Relaxed structures: amorphous Si66Zr19La15 oxynitride with 59% N

A learned potential made each cell by melting and quenching, and DFT then relaxed it at 0 K.

A cell of the glass, with its volume free (La6N36O25Si27Zr8), relaxed in r2SCAN+rVV10:
102
Lattice="10.9098 0 0 0 10.9098 0 0 0 10.9098" pbc="T T T"
N 9.279 4.691 0.051
O 8.582 7.363 0.058
O 2.082 9.877 0.056
Si 2.798 0.481 0.153
Si 8.663 3.036 0.183
La 6.493 0.757 0.261
N 5.525 7.135 0.378
N 3.848 4.77 0.57
Si 0.052 1.448 0.657
Si 2.413 5.737 0.677
O 1.739 1.641 0.796
Si 5.442 5.459 0.84
N 1.105 4.708 0.996
Si 5.488 8.723 1.01
O 7.343 2.764 1.083
N 4.093 0.794 1.216
Si 0.754 9.636 1.248
N 9.996 2.679 1.338
N 10.521 0.019 1.451
Si 10.415 4.38 1.468
O 6.875 9.45 1.48
O 2.617 6.798 1.893
N 4.223 9.044 2.112
La 3.192 3.033 2.262
N 6.222 4.972 2.271
La 8.681 8.301 2.252
N 0.207 8.452 2.503
N 1.916 10.457 2.538
Si 3.605 10.587 2.476
Si 3.544 7.703 2.838
N 9.836 4.791 3.049
O 6.839 1.133 3.054
La 7.8 3.296 3.316
N 4.827 6.948 3.524
Si 5.407 5.36 3.704
N 4.355 0.272 3.924
Si 0.854 7.793 3.878
Zr 0.258 10.566 3.85
N 4.316 4.15 4.11
O 2.511 7.985 4.101
O 9.037 9.999 4.086
Si 5.944 0.749 4.3
O 7.131 8.35 4.277
O 0.714 6.258 4.385
Si 10.675 4.956 4.478
Si 5.792 7.511 4.795
O 0.749 3.792 5.064
N 6.371 5.888 5.099
O 2.126 10.431 5.062
N 2.927 2.224 5.239
N 0.324 8.691 5.235
Si 7.957 9.525 5.189
Si 3.331 0.56 5.252
N 0.167 1.135 5.279
O 5.641 2.084 5.28
Si 4.384 3.232 5.517
N 6.628 10.623 5.512
Si 1.257 2.384 5.727
O 8.245 3.21 5.781
O 9.754 5.415 5.885
N 4.892 8.316 6.023
Zr 2.433 8.707 6.198
Zr 10.296 7.449 6.618
N 8.535 8.725 6.592
Si 5.441 9.856 6.606
N 3.975 10.841 6.752
Si 8.941 4.187 6.875
Si 0.162 0.53 6.976
N 4.841 3.853 7.052
Zr 6.028 5.686 7.101
O 1.449 7.293 7.282
N 1.337 1.848 7.354
La 6.939 1.806 7.53
N 9.547 0.735 7.632
N 1.267 10.113 7.617
N 10.067 3.541 7.933
N 7.73 4.854 7.882
Si 7.632 8.884 8.074
N 6.237 9.872 8.078
Si 2.872 10.635 8.121
N 6.94 7.347 8.507
O 3.302 9.027 8.49
O 4.578 6.052 8.623
Si 9.767 1.997 8.731
N 10.225 7.29 8.731
Si 1.715 2.061 8.98
O 2.419 3.533 9.195
Zr 4.458 3.936 9.21
Zr 5.094 7.976 9.23
Zr 1.323 8.326 9.292
O 8.553 9.389 9.343
N 2.897 0.859 9.386
O 5.481 2.265 9.379
La 0.375 4.927 9.366
N 8.38 2.073 9.733
N 0.216 1.869 9.828
Zr 7.787 5.802 9.794
Si 9.543 8.261 9.989
O 2.118 6.635 10.21
O 6.197 4.746 10.416
O 5.138 9.567 10.556
N 10.9 8.773 10.785

A cell of the glass, with its volume free (La6N36O25Si27Zr8), relaxed in r2SCAN+rVV10:
102
Lattice="10.8698 0 0 0 10.8698 0 0 0 10.8698" pbc="T T T"
Si 0.306 2.706 0.001
O 4.737 5.705 0.098
N 1.459 1.463 0.229
N 1.785 6.53 0.216
N 7.201 7.563 0.437
Si 2.145 8.175 0.471
N 9.749 6.541 0.715
O 7.064 2.192 0.803
N 3.617 3.555 0.794
Zr 5.546 9.153 0.888
N 4.8 0.534 1.129
Si 7.419 3.791 1.138
N 10.528 10.51 1.244
Si 0.461 6.505 1.347
N 7.269 10.295 1.301
Si 4.667 4.72 1.41
O 0.711 8.256 1.505
N 3.44 8.601 1.468
Si 0.705 0.856 1.64
Si 6.433 0.893 1.584
Si 8.397 7.046 1.584
O 10.699 2.408 1.78
N 8.791 4.107 1.957
O 6.093 4.277 1.97
O 9.074 8.453 2.315
Si 10.506 9.363 2.489
O 3.942 5.576 2.607
La 2.142 3.692 2.768
N 0.784 5.798 2.823
Si 9.598 3.196 3.021
O 7.785 6.452 3.026
N 1.643 0.922 3.056
Zr 3.877 7.541 3.139
N 5.584 8.644 3.094
N 6.439 0.798 3.33
La 4.062 0.274 3.497
Zr 7.377 9.619 3.492
O 9.451 10.319 3.586
O 0.752 9.377 3.748
O 4.049 2.591 3.783
N 8.775 2.048 3.969
N 10.684 3.813 4.324
Si 0.164 5.639 4.387
Si 1.246 10.816 4.407
Si 7.168 1.708 4.585
Si 8.189 6.635 4.6
Si 9.353 0.628 4.666
N 9.803 6.614 5.039
O 3.487 8.076 5.09
O 7.708 8.129 5.113
Si 4.712 3.123 5.183
N 0.052 0.998 5.378
N 6.346 2.838 5.447
N 7.867 0.242 5.474
N 4.135 4.695 5.517
N 1.448 5.789 5.512
N 2.529 10.593 5.461
Si 0.312 2.828 5.693
O 1.955 3.14 5.717
O 7.399 5.618 5.701
Si 2.586 4.677 6.163
Si 2.901 9.135 6.231
O 10.222 9.681 6.301
O 4.122 2.146 6.443
La 5.085 6.634 6.521
Zr 9.486 7.911 6.922
Si 10.675 0.195 7.063
Si 1.375 6.529 7.084
N 1.697 8.234 7.13
Si 7.85 10.741 7.21
Si 7.653 5.086 7.303
N 0.163 2.719 7.37
N 4.135 9.301 7.451
Zr 2.518 1.656 7.626
O 10.763 6.413 7.729
O 8.059 9.192 7.724
N 9.225 0.788 7.816
N 8.423 3.673 7.816
N 2.488 5.387 7.75
N 6.452 0.419 7.896
La 5.829 2.705 8.044
N 6.094 5.132 7.998
N 1.173 10.85 8.026
O 8.23 6.479 8.091
Si 9.552 2.467 8.165
Si 5.092 10.494 8.423
Si 1.183 9.202 8.531
N 4.028 0.87 8.88
O 4.383 6.967 8.886
O 10.528 8.745 8.908
Si 3.914 8.514 9.02
O 2.943 3.047 9.054
La 9.822 5.242 9.643
N 5.257 9.322 9.706
Zr 6.288 6.262 9.809
N 2.364 8.876 9.758
O 9.876 2.51 9.853
Zr 2.703 4.934 9.971
La 8.898 9.547 10.495
O 7.348 4.644 10.573
N 0.877 4.226 10.676
Zr 3.501 1.647 10.763

A cell of the glass, with its volume free (La6N36O25Si27Zr8), relaxed in r2SCAN+rVV10:
102
Lattice="11.0238 0 0 0 11.0238 0 0 0 11.0238" pbc="T T T"
N 9.157 4.085 0.176
Zr 1.579 1.373 0.328
N 3.817 1.188 0.357
Si 4.645 2.741 0.424
Si 9.298 7.71 0.736
Zr 5.301 8.117 0.717
N 10.699 8.584 0.815
N 5.694 10.285 0.819
N 7.628 8.332 0.943
Si 7.398 10.023 1.04
N 0.597 2.911 1.144
N 1.58 10.444 1.086
Si 10.03 3.295 1.512
N 8.988 1.932 1.624
N 6.363 5.77 1.605
N 3.558 6.179 1.676
Si 0.718 9.278 1.917
N 4.575 3.515 1.952
N 9.149 6.569 2.015
Zr 3.532 10.761 2.009
Si 4.904 5.213 2.217
O 0.907 6.062 2.316
O 2.59 1.362 2.486
O 2.09 8.421 2.507
O 7.849 10.396 2.549
O 5.414 8.125 2.732
Si 2.329 6.819 2.785
Zr 7.199 7.212 2.862
La 1.948 3.492 3.023
Si 10.386 5.882 2.95
N 10.18 4.178 3.086
Zr 8.015 1.224 3.284
O 10.904 9.537 3.317
O 6.513 2.463 3.5
Si 5.095 3.156 3.558
O 5.116 4.868 3.861
N 4.552 10.88 3.965
N 2.466 6.492 4.465
O 9.187 2.129 4.593
Si 10.308 3.329 4.623
N 10.521 6.577 4.558
N 3.972 2.658 4.689
O 7.762 6.709 4.712
N 0.749 2.505 4.758
Si 10.757 9.463 4.909
Si 3.747 1.012 5.086
Si 5.821 10.657 5.121
O 7.326 0.303 5.161
Si 1.05 6.86 5.306
Si 9.112 7.087 5.449
N 2.281 0.308 5.524
O 0.972 8.555 5.546
O 9.345 8.74 5.457
O 10.639 10.95 5.481
Si 0.826 1.102 5.708
O 6.017 9.163 5.72
N 9.877 4.135 6.029
La 3.396 9.187 6.022
N 4.854 0.44 6.345
La 4.498 4.494 6.344
O 6.988 4.034 6.388
La 8.422 2.325 6.831
N 0.856 6.171 6.861
Si 10.361 5.29 7.067
N 8.952 6.43 7.138
O 0.236 1.455 7.228
La 7.819 9.963 7.265
Si 7.38 5.239 7.429
N 5.927 6.064 7.416
Si 5.16 1.091 7.904
O 6.834 1.118 8.029
N 4.33 2.573 7.998
O 4.592 8.289 8.136
O 2.563 9.679 8.245
O 2.735 4.714 8.259
O 9.829 8.817 8.335
Si 1.329 5.607 8.411
Si 5.848 7.278 8.553
N 7.271 8.183 8.562
N 10.837 4.881 8.688
Si 8.844 7.58 8.708
Si 0.273 1.72 8.828
N 8.001 4.608 8.915
Si 3.144 3.188 9.02
N 9.7 2.389 9.122
Si 3.897 9.434 9.165
N 4.879 10.878 9.151
N 1.713 2.407 9.37
Si 9.568 4.062 9.512
O 1.806 6.656 9.557
O 0.263 0.416 9.842
La 0.771 9.146 9.782
N 5.527 6.565 10.119
N 9.127 6.901 10.23
N 3.828 3.9 10.47
Zr 3.53 5.973 10.489
Si 5.256 0.48 10.711
Zr 8.245 1.805 10.738
N 3.637 8.68 10.671
N 6.139 2.005 10.894
Zr 7.603 5.585 10.901
O 8.143 10.845 10.859

A cell of the glass, with its volume free (La6N36O25Si27Zr8), relaxed in r2SCAN+rVV10:
102
Lattice="10.8413 0 0 0 10.8413 0 0 0 10.8413" pbc="T T T"
N 7.801 8.824 0.097
O 9.891 3.311 0.152
O 2.867 5.547 0.21
N 2.569 8.252 0.202
Si 8.687 10.233 0.181
Zr 7.022 4.909 0.296
O 5.958 7.189 0.302
N 5.188 1.313 0.573
Si 8.702 2.258 0.599
N 8.971 6.04 0.634
N 7.875 0.695 0.756
O 1.155 0.38 0.917
Si 2.142 6.767 1.04
N 7.327 3.112 1.156
N 0.478 6.622 1.24
O 9.963 9.85 1.272
Si 6.574 1.549 1.429
Zr 4.368 8.148 1.409
La 3.064 1.66 1.499
Zr 7.673 7.608 1.822
Si 10.788 0.294 1.99
O 9.781 1.654 1.961
Si 10.011 5.856 2.047
O 6.926 5.613 2.146
O 4.422 9.945 2.072
N 2.983 6.931 2.52
O 10.454 4.387 2.622
O 5.854 7.661 3.037
O 8.083 9.302 2.979
N 6.74 1.223 3.118
N 2.774 4.136 3.129
O 9.233 6.847 3.107
Si 1.064 4.053 3.47
N 0.266 10.83 3.586
N 3.543 0.857 3.747
Si 4.398 10.303 3.681
Si 7.394 10.583 3.749
N 0.814 2.457 3.831
Si 2.79 5.833 3.809
Zr 9.661 2.023 4.059
O 5.301 3.378 4.077
O 7.886 3.192 4.404
N 1.072 5.532 4.415
La 10.278 8.84 4.401
N 5.961 10.005 4.368
Si 6.484 2.295 4.451
Si 5.586 8.348 4.518
Si 3.762 3.77 4.601
La 7.102 5.442 4.567
N 3.903 8.809 4.559
Zr 1.857 0.964 4.807
N 8.599 0.213 4.859
N 3.962 5.468 5.02
O 3.053 2.797 5.7
Si 10.782 5.23 5.715
O 9.434 6.195 5.692
N 10.235 3.596 5.835
N 6.406 7.543 5.764
N 1.695 9.591 5.879
N 6.248 1.802 6.053
Si 3.375 9.343 6.082
O 4.015 0.075 6.542
Si 8.487 10.665 6.529
N 0.64 1.084 6.651
N 9.814 9.545 6.816
Si 5.596 0.531 6.949
Si 10.382 2.359 6.935
O 6.463 4.509 6.908
N 6.855 10.12 7.05
O 0.695 5.79 7.055
Si 0.612 10.193 7.083
Si 6.132 8.531 7.172
N 8.834 1.406 7.279
La 4.587 5.915 7.338
N 4.348 8.521 7.302
Zr 6.974 2.831 7.814
La 9.077 7.145 7.861
La 2.601 1.96 8.233
Si 1.557 5.704 8.448
N 5.498 1.316 8.509
N 2.822 4.551 8.46
O 2.402 7.099 8.532
N 6.723 7.634 8.503
N 10.586 2.686 8.62
N 1.433 10.029 8.575
Si 9.387 1.368 8.934
O 8.448 4.625 9.087
Zr 3.254 8.98 9.122
Si 9.959 4.035 9.518
N 0.187 5.38 9.531
O 8.143 2.165 9.628
N 10.326 7.989 9.715
O 3.367 0.302 9.775
N 9.713 10.825 9.768
Si 5.012 0.446 9.986
Si 3.523 4.442 10.044
O 5.178 4.633 9.985
Si 6.465 8.373 10.011
N 5.207 9.521 10.03
Zr 0.566 9.57 10.345
O 3.02 2.968 10.443
Si 10.399 6.599 10.602
